Relaxed surfaces of Ca3Mg8Rh4 (Fm-3m)

Miller indices refer to the conventional cell with roughly a = 13.4 Å. A slab's termination, or an adsorbate's site, needn't be the most stable one. Unless it was free, the lattice is the bulk crystal's, which may come from another functional.

A (111) slab (12 Ca, 32 Mg and 16 Rh atoms), relaxed in r2SCAN with the first 23 atoms held:
60
Lattice="9.4531 0 0 -4.7265 8.1866 0 0 0 29.0965" pbc="T T F"
Mg 4.727 0.163 12.054
Mg 2.505 4.012 12.054
Mg 6.948 4.012 12.054
Mg 0 5.458 12.933
Mg 0 0 12.99
Rh 0 2.729 12.961
Rh 4.727 2.729 12.961
Rh -2.363 6.822 12.961
Rh 2.363 6.822 12.961
Mg 2.505 1.446 13.868
Mg 6.948 1.446 13.868
Mg 4.727 5.294 13.868
Ca -1.95 4.332 15.228
Ca 1.95 4.332 15.228
Ca 0 7.709 15.228
Mg 0 1.792 15.524
Mg -3.174 7.29 15.524
Mg 3.174 7.29 15.524
Mg 4.727 2.729 15.682
Rh 2.363 1.364 16.82
Rh 7.09 1.364 16.82
Rh 0 5.458 16.82
Rh 4.727 5.458 16.82
Ca 0 2.407 7.481
Ca -2.642 6.983 7.481
Ca 2.642 6.983 7.481
Mg 3.232 1.866 7.849
Mg 6.221 1.866 7.849
Mg 4.727 4.455 7.849
Mg 0 5.458 8.228
Rh 0 0 8.805
Rh -2.32 4.118 9.075
Rh 2.32 4.118 9.075
Rh 0 8.137 9.075
Mg 4.727 2.729 10.299
Mg 0 3.638 10.456
Mg -1.576 6.367 10.456
Mg 1.576 6.367 10.456
Ca 1.919 1.108 10.617
Ca 7.535 1.108 10.617
Ca 4.727 5.971 10.617
Mg 0 0 17.907
Mg 4.727 0.937 18.104
Mg 3.174 3.625 18.104
Mg 6.279 3.625 18.104
Ca 0 3.254 18.497
Ca -1.908 6.559 18.497
Ca 1.908 6.559 18.497
Mg 2.307 1.332 19.896
Mg 7.147 1.332 19.896
Mg 4.727 5.523 19.896
Rh 0 0 20.466
Rh -2.291 4.135 20.481
Rh 2.291 4.135 20.481
Rh 0 8.103 20.481
Mg 4.727 2.729 20.952
Mg 0 5.458 21.039
Mg 0 2.461 21.521
Mg -2.595 6.956 21.521
Mg 2.595 6.956 21.521

A (110) slab (18 Ca, 48 Mg and 24 Rh atoms), relaxed in r2SCAN with the first 30 atoms held:
90
Lattice="9.4531 0 0 0 13.3687 0 0 0 27.6474" pbc="T T F"
Mg 4.727 4.44 12.237
Mg 4.727 8.929 12.237
Ca 1.95 0 12.634
Ca 7.503 0 12.634
Mg 0 5.113 12.906
Mg 0 8.255 12.906
Rh 2.363 3.342 13.048
Rh 7.09 3.342 13.048
Rh 2.363 10.027 13.048
Rh 7.09 10.027 13.048
Mg 4.727 1.571 13.189
Mg 4.727 11.798 13.189
Ca 2.777 6.684 13.461
Ca 6.676 6.684 13.461
Mg 0 2.245 13.859
Mg 0 11.124 13.859
Rh 0 0 15.411
Rh 4.727 0 15.411
Mg 2.505 1.571 15.411
Mg 6.948 1.571 15.411
Ca 4.727 3.927 15.411
Mg 1.552 4.44 15.411
Mg 7.901 4.44 15.411
Rh 0 6.684 15.411
Rh 4.727 6.684 15.411
Mg 1.552 8.929 15.411
Mg 7.901 8.929 15.411
Ca 4.727 9.442 15.411
Mg 2.505 11.798 15.411
Mg 6.948 11.798 15.411
Mg 0 2.627 7.309
Mg 0 10.741 7.309
Ca 2.68 6.684 7.8
Ca 6.773 6.684 7.8
Mg 4.727 1.838 8.157
Mg 4.727 11.53 8.157
Ca 1.938 0 8.619
Ca 7.515 0 8.619
Rh 2.268 3.486 8.565
Rh 7.185 3.486 8.565
Rh 2.268 9.883 8.565
Rh 7.185 9.883 8.565
Mg 0 5.091 8.665
Mg 0 8.278 8.665
Mg 4.727 4.532 9.053
Mg 4.727 8.836 9.053
Rh 4.727 0 10.296
Rh 0 0 10.643
Ca 0 2.716 10.609
Rh 4.727 6.684 10.64
Ca 0 10.653 10.609
Mg 3.16 2.221 10.685
Mg 6.293 2.221 10.685
Mg 2.252 5.114 10.707
Mg 7.202 5.114 10.707
Rh 0 6.684 10.742
Mg 2.252 8.255 10.707
Mg 7.202 8.255 10.707
Mg 3.16 11.147 10.685
Mg 6.293 11.147 10.685
Mg 0 2.273 16.932
Mg 0 11.096 16.932
Ca 2.874 6.684 17.392
Ca 6.579 6.684 17.392
Mg 4.727 1.598 17.56
Mg 4.727 11.77 17.56
Mg 0 5.124 17.885
Mg 0 8.245 17.885
Rh 2.301 3.321 17.98
Rh 7.152 3.321 17.98
Rh 2.301 10.048 17.98
Rh 7.152 10.048 17.98
Ca 1.839 0 18.142
Ca 7.614 0 18.142
Mg 4.727 4.275 18.725
Mg 4.727 9.094 18.725
Rh 4.727 0 19.581
Rh 4.727 6.684 19.731
Rh 0 6.684 19.927
Ca 0 2.731 20.077
Mg 2.291 5.2 20.093
Mg 7.162 5.2 20.093
Mg 2.291 8.169 20.093
Mg 7.162 8.169 20.093
Ca 0 10.637 20.077
Rh 0 0 20.248
Mg 3.121 1.884 20.234
Mg 6.332 1.884 20.234
Mg 3.121 11.484 20.234
Mg 6.332 11.484 20.234

A (100) slab (12 Ca, 32 Mg and 16 Rh atoms), relaxed in r2SCAN with the first 25 atoms held:
60
Lattice="9.4531 0 0 0 9.4531 0 0 0 26.8176" pbc="T T F"
Rh 2.363 2.363 10.852
Rh 7.09 2.363 10.852
Rh 2.363 7.09 10.852
Rh 7.09 7.09 10.852
Ca 4.727 4.727 11.437
Mg 4.727 1.552 11.95
Mg 1.552 4.727 11.95
Mg 7.901 4.727 11.95
Mg 4.727 7.901 11.95
Mg 2.222 0 12.623
Mg 7.231 0 12.623
Mg 0 2.222 12.623
Mg 0 7.231 12.623
Rh 0 0 14.194
Rh 4.727 0 14.194
Ca 2.777 2.777 14.194
Ca 6.676 2.777 14.194
Rh 0 4.727 14.194
Rh 4.727 4.727 14.194
Ca 2.777 6.676 14.194
Ca 6.676 6.676 14.194
Mg 2.222 0 15.765
Mg 7.231 0 15.765
Mg 0 2.222 15.765
Mg 0 7.231 15.765
Ca 1.994 1.994 7.284
Ca 7.459 1.994 7.284
Ca 1.994 7.459 7.284
Ca 7.459 7.459 7.284
Rh 0 0 7.656
Rh 4.727 0 7.79
Rh 0 4.727 7.79
Rh 4.727 4.727 7.915
Mg 4.727 2.441 9.105
Mg 2.441 4.727 9.105
Mg 7.012 4.727 9.105
Mg 4.727 7.012 9.105
Mg 3.076 0 9.707
Mg 6.377 0 9.707
Mg 0 3.076 9.707
Mg 0 6.377 9.707
Ca 0 0 10.295
Mg 4.727 1.533 16.444
Mg 1.533 4.727 16.444
Mg 7.92 4.727 16.444
Mg 4.727 7.92 16.444
Ca 4.727 4.727 16.849
Rh 2.367 2.367 17.617
Rh 7.086 2.367 17.617
Rh 2.367 7.086 17.617
Rh 7.086 7.086 17.617
Ca 0 0 18.091
Mg 3.088 0 18.716
Mg 6.366 0 18.716
Mg 0 3.088 18.716
Mg 0 6.366 18.716
Mg 4.727 2.545 19.158
Mg 2.545 4.727 19.158
Mg 6.908 4.727 19.158
Mg 4.727 6.908 19.158

A (311) slab (18 Ca, 48 Mg and 24 Rh atoms), relaxed in r2SCAN with the first 37 atoms held:
90
Lattice="9.4531 0 0 -4.7265 15.6762 0 0 0 27.267" pbc="T T F"
Ca -1.95 6.787 11.541
Ca 1.95 6.787 11.541
Mg 0 1.914 11.725
Mg 0 12.379 11.695
Mg 2.505 3.605 11.778
Mg 6.948 3.605 11.778
Mg 4.727 11.486 12.019
Rh 2.363 0.713 12.372
Rh 7.09 0.713 12.372
Rh 0 8.551 12.372
Rh 4.727 8.551 12.372
Mg 4.727 5.615 12.725
Mg 0 4.722 13.049
Mg -2.505 13.496 12.966
Mg 2.505 13.496 12.966
Mg 0 15.187 13.019
Ca -1.95 10.314 13.203
Ca 1.95 10.314 13.203
Ca 4.727 2.601 13.909
Mg 4.727 15.506 13.914
Mg 1.552 2.382 14.373
Mg 7.901 2.382 14.373
Rh 2.363 4.988 14.388
Rh 7.09 4.988 14.388
Mg 3.174 7.594 14.402
Mg 6.279 7.594 14.402
Rh 0 12.826 14.388
Rh 4.727 12.826 14.388
Ca 0 7.375 14.866
Mg 4.727 10.146 14.861
Ca -1.95 15.338 15.572
Ca 1.95 15.338 15.572
Mg 4.727 5.253 15.726
Mg 0 10.465 15.756
Mg -2.505 12.156 15.809
Mg 2.505 12.156 15.809
Mg 0 4.361 16.05
Ca -2.368 14.382 7.252
Ca 2.368 14.382 7.252
Mg 4.727 8.409 7.537
Mg -2.377 10.506 7.885
Mg 2.377 10.506 7.885
Mg 4.727 2.646 8.105
Rh 4.727 15.182 8.435
Rh 0 15.657 8.57
Mg 0 6.517 8.651
Rh 2.411 7.843 8.726
Rh 7.042 7.843 8.726
Mg 0 12.74 8.81
Mg 2.629 5.104 8.922
Mg 6.824 5.104 8.922
Mg 4.727 12.366 8.874
Ca 1.775 1.772 9.085
Ca 7.678 1.772 9.085
Ca 0 9.544 9.845
Mg 4.727 6.951 9.973
Rh -2.343 12.106 10.152
Rh 2.343 12.106 10.152
Rh 0 4.25 10.349
Rh 4.727 4.183 10.284
Mg 3.22 9.557 10.424
Mg 6.233 9.557 10.424
Mg -1.649 14.712 10.365
Mg 1.649 14.712 10.365
Mg 4.727 1.528 10.859
Ca 4.727 14.555 10.98
Rh -2.376 9.294 16.449
Rh 2.376 9.294 16.449
Rh 0 1.457 16.577
Mg 4.727 14.233 16.737
Mg 0 13.367 17.004
Mg 2.293 6.445 17.167
Mg 7.16 6.445 17.167
Mg 4.727 8.058 17.241
Ca 2.953 3.256 17.388
Ca 6.5 3.256 17.388
Rh 4.727 0.357 17.634
Mg 0 8.347 17.888
Ca 4.727 11.174 17.903
Rh 4.727 5.552 18.134
Rh 0 5.655 18.147
Rh -2.471 13.491 18.173
Rh 2.471 13.491 18.173
Mg 1.909 0.374 18.44
Mg 7.544 0.374 18.44
Mg -1.584 11.019 18.447
Mg 1.584 11.019 18.447
Mg 0 3.052 18.702
Mg 4.727 13.817 19.637
Ca 0 14.296 19.811
